Relaxed crystal structures

WBeSi10C12 (P-42m), relaxed in r2SCAN:
{"group": "P-42m", "cell": {"a": 4.362, "c": 13.212}, "sites": [["W", "1a", 0, 0, 0], ["Be", "1d", 0.5, 0.5, 0], ["Si", "4m", 0, 0.5, 0.1701], ["Si", "2g", 0, 0, 0.3353], ["Si", "2h", 0.5, 0.5, 0.3354], ["Si", "2f", 0.5, 0, 0.5], ["C", "4n", 0.2548, 0.2548, 0.0884], ["C", "4n", 0.2505, 0.2505, 0.747], ["C", "4n", 0.25, 0.25, 0.4176]]}

VAlSi10C12 (P-42m), relaxed in r2SCAN:
{"group": "P-42m", "cell": {"a": 4.376, "c": 13.23}, "sites": [["V", "1a", 0, 0, 0], ["Al", "1d", 0.5, 0.5, 0], ["Si", "4m", 0, 0.5, 0.1712], ["Si", "2g", 0, 0, 0.3356], ["Si", "2h", 0.5, 0.5, 0.3362], ["Si", "2f", 0.5, 0, 0.5], ["C", "4n", 0.2423, 0.2423, 0.0906], ["C", "4n", 0.2517, 0.2517, 0.746], ["C", "4n", 0.2498, 0.2498, 0.4179]]}

CaMg9Si10As20 (I-4), relaxed in r2SCAN:
{"group": "I-4", "cell": {"a": 13.392, "c": 10.564}, "sites": [["Ca", "2a", 0, 0, 0], ["Mg", "8g", 0.3974, 0.7975, -0.0026], ["Mg", "8g", 0.1011, 0.2013, 0.2521], ["Mg", "2d", 0, 0.5, 0.75], ["Si", "2b", 0, 0, 0.5], ["Si", "8g", 0.4004, 0.8044, 0.5007], ["Si", "8g", 0.0991, 0.2027, 0.7489], ["Si", "2c", 0, 0.5, 0.25], ["As", "8g", 0.176, 0.0464, 0.1321], ["As", "8g", 0.5608, 0.8419, 0.1212], ["As", "8g", 0.9639, 0.6421, 0.1261], ["As", "8g", 0.3668, 0.4421, 0.1277], ["As", "8g", 0.7664, 0.2423, 0.1242]]}

CaMg7Si8As16 (P1), relaxed in r2SCAN:
{"group": "P1", "cell": {"a": 9.521, "b": 8.415, "c": 9.519, "alpha": 90.1, "beta": 92.39, "gamma": 89.64}, "sites": [["Ca", "1a", 0.0471, 0.6011, 0.9103], ["Mg", "1a", 0.5455, 0.617, 0.4611], ["Mg", "1a", 0.2061, 0.3848, 0.2965], ["Mg", "1a", 0.6984, 0.3722, 0.7933], ["Mg", "1a", 0.2987, 0.8967, 0.7067], ["Mg", "1a", 0.7951, 0.8756, 0.1992], ["Mg", "1a", 0.4524, 0.121, 0.0446], ["Mg", "1a", 0.9538, 0.1219, 0.544], ["Si", "1a", 0.033, 0.1258, 0.9714], ["Si", "1a", 0.5395, 0.1195, 0.4622], ["Si", "1a", 0.2172, 0.8739, 0.2875], ["Si", "1a", 0.7179, 0.8743, 0.7882], ["Si", "1a", 0.2897, 0.3738, 0.7122], ["Si", "1a", 0.7817, 0.3693, 0.2178], ["Si", "1a", 0.4655, 0.6276, 0.0404], ["Si", "1a", 0.968, 0.6272, 0.5274], ["As", "1a", 0.2074, 0.1116, 0.1569], ["As", "1a", 0.7078, 0.1055, 0.652], ["As", "1a", 0.4056, 0.8885, 0.4599], ["As", "1a", 0.9074, 0.8904, 0.9551], ["As", "1a", 0.4546, 0.3922, 0.9058], ["As", "1a", 0.9563, 0.3887, 0.4005], ["As", "1a", 0.6531, 0.6081, 0.2119], ["As", "1a", 0.1857, 0.619, 0.651], ["As", "1a", 0.2465, 0.6461, 0.1463], ["As", "1a", 0.7568, 0.6388, 0.655], ["As", "1a", 0.4039, 0.3495, 0.4968], ["As", "1a", 0.8856, 0.3441, 0.001], ["As", "1a", 0.4997, 0.8566, 0.9002], ["As", "1a", 0.9966, 0.8613, 0.3951], ["As", "1a", 0.6479, 0.1383, 0.2457], ["As", "1a", 0.1429, 0.1521, 0.7511]]}

CaMg7Si8As16 (P1), relaxed in r2SCAN:
{"group": "P1", "cell": {"a": 6.841, "b": 16.93, "c": 6.589, "alpha": 89.93, "beta": 89.95, "gamma": 89.81}, "sites": [["Ca", "1a", 0.0947, 0.3074, 0.9645], ["Mg", "1a", 0.0961, 0.8099, 0.0024], ["Mg", "1a", 0.9051, 0.1865, 0.4958], ["Mg", "1a", 0.9123, 0.691, 0.4985], ["Mg", "1a", 0.594, 0.4462, 0.0008], ["Mg", "1a", 0.5889, 0.94, -0.0015], ["Mg", "1a", 0.4102, 0.0594, 0.4972], ["Mg", "1a", 0.4111, 0.5624, 0.4975], ["Si", "1a", 0.0653, 0.0547, 0.0036], ["Si", "1a", 0.0744, 0.5711, 0], ["Si", "1a", 0.9302, 0.4408, 0.503], ["Si", "1a", 0.9295, 0.935, 0.5043], ["Si", "1a", 0.5669, 0.1824, 0.0004], ["Si", "1a", 0.5746, 0.69, 0.0029], ["Si", "1a", 0.4365, 0.3137, 0.5025], ["Si", "1a", 0.431, 0.8137, 0.5031], ["As", "1a", 0.0524, 0.052, 0.3627], ["As", "1a", 0.055, 0.5572, 0.3582], ["As", "1a", 0.9462, 0.4577, 0.8587], ["As", "1a", 0.9447, 0.9386, 0.8627], ["As", "1a", 0.549, 0.1947, 0.358], ["As", "1a", 0.5551, 0.6965, 0.3619], ["As", "1a", 0.5046, 0.3062, 0.8524], ["As", "1a", 0.4489, 0.8063, 0.8615], ["As", "1a", 0.0983, 0.3217, 0.4169], ["As", "1a", 0.1017, 0.8213, 0.3966], ["As", "1a", 0.8899, 0.1641, 0.8912], ["As", "1a", 0.9033, 0.6844, 0.8956], ["As", "1a", 0.5993, 0.4301, 0.3959], ["As", "1a", 0.6, 0.9282, 0.396], ["As", "1a", 0.3923, 0.0697, 0.8938], ["As", "1a", 0.4047, 0.5761, 0.8946]]}

CaMg9Si10As20 (C2), relaxed in r2SCAN:
{"group": "I2", "cell": {"a": 5.988, "b": 10.556, "c": 29.955, "beta": 89.87}, "sites": [["Ca", "2a", 0, 0.0103, 0], ["Mg", "4c", 0.0029, -0.0012, 0.2021], ["Mg", "4c", -0.0025, 0.0006, 0.4006], ["Mg", "2b", 0.5, 0.2536, 0], ["Mg", "4c", 0.5017, 0.2524, 0.1995], ["Mg", "4c", 0.4986, 0.2484, 0.3992], ["Si", "2a", 0, 0.4985, 0], ["Si", "4c", -0.0003, 0.5023, 0.2007], ["Si", "4c", -0.0041, 0.5, 0.3964], ["Si", "2b", 0.5, 0.7499, 0], ["Si", "4c", 0.499, 0.75, 0.2003], ["Si", "4c", 0.4949, 0.7516, 0.398], ["As", "4c", 0.2729, 0.1341, 0.0624], ["As", "4c", 0.253, 0.1276, 0.257], ["As", "4c", 0.2513, 0.1244, 0.4581], ["As", "4c", 0.2397, 0.1237, 0.8552], ["As", "4c", 0.2488, 0.1244, 0.658], ["As", "4c", 0.6993, 0.8698, 0.0533], ["As", "4c", 0.7107, 0.8746, 0.2502], ["As", "4c", 0.7078, 0.8718, 0.4497], ["As", "4c", 0.7163, 0.8748, 0.8484], ["As", "4c", 0.7136, 0.8804, 0.6506]]}

CaMg9Si10As20 (P21), relaxed in r2SCAN:
{"group": "P2_1", "cell": {"a": 18.168, "b": 6.598, "c": 16.1, "beta": 80.52}, "sites": [["Ca", "2a", 0.2278, 0.9733, 0.1627], ["Mg", "2a", 0.6321, 0.002, 0.3625], ["Mg", "2a", 0.031, 0.0007, 0.5578], ["Mg", "2a", 0.4268, -0.0011, 0.7624], ["Mg", "2a", 0.8294, -0.0043, 0.9613], ["Mg", "2a", 0.2378, 0.0033, 0.4148], ["Mg", "2a", 0.6305, -0.0006, 0.6147], ["Mg", "2a", 0.0339, -0.0031, 0.8102], ["Mg", "2a", 0.4357, -0.0012, 0.011], ["Mg", "2a", 0.8345, -0.0009, 0.2125], ["Si", "2a", 0.0335, 0.003, 0.051], ["Si", "2a", 0.4432, 0.0011, 0.2551], ["Si", "2a", 0.8334, 0.0048, 0.455], ["Si", "2a", 0.2371, 0.0039, 0.652], ["Si", "2a", 0.6332, 0.0034, 0.8528], ["Si", "2a", 0.0325, 0.0023, 0.3047], ["Si", "2a", 0.4363, 0.0037, 0.5035], ["Si", "2a", 0.8363, 0.0043, 0.6997], ["Si", "2a", 0.2335, 0.0014, 0.9001], ["Si", "2a", 0.6376, 0.0022, 0.1032], ["As", "2a", 0.0352, 0.3615, 0.0455], ["As", "2a", 0.4373, 0.3588, 0.2418], ["As", "2a", 0.8322, 0.3637, 0.4437], ["As", "2a", 0.2332, 0.3625, 0.6433], ["As", "2a", 0.622, 0.3582, 0.8421], ["As", "2a", 0.0451, 0.3602, 0.3015], ["As", "2a", 0.4451, 0.3623, 0.4988], ["As", "2a", 0.8542, 0.3541, 0.6785], ["As", "2a", 0.2439, 0.3596, 0.8987], ["As", "2a", 0.6483, 0.3607, 0.096], ["As", "2a", 0.2381, 0.4182, 0.1694], ["As", "2a", 0.6369, 0.3979, 0.3686], ["As", "2a", 0.041, 0.3985, 0.567], ["As", "2a", 0.4312, 0.3966, 0.7666], ["As", "2a", 0.8434, 0.3881, 0.9774], ["As", "2a", 0.2263, 0.3982, 0.4101], ["As", "2a", 0.6199, 0.3958, 0.6113], ["As", "2a", 0.0225, 0.3939, 0.812], ["As", "2a", 0.4216, 0.3948, 0.0104], ["As", "2a", 0.8225, 0.396, 0.2143]]}
